Relaxed crystal structures

SiN (P-3m1), relaxed in r2SCAN:
{"group": "P-3m1", "cell": {"a": 2.896, "c": 6.937}, "sites": [["Si", "2c", 0, 0, 0.1722], ["N", "2d", "1/3", "2/3", 0.2493]]}
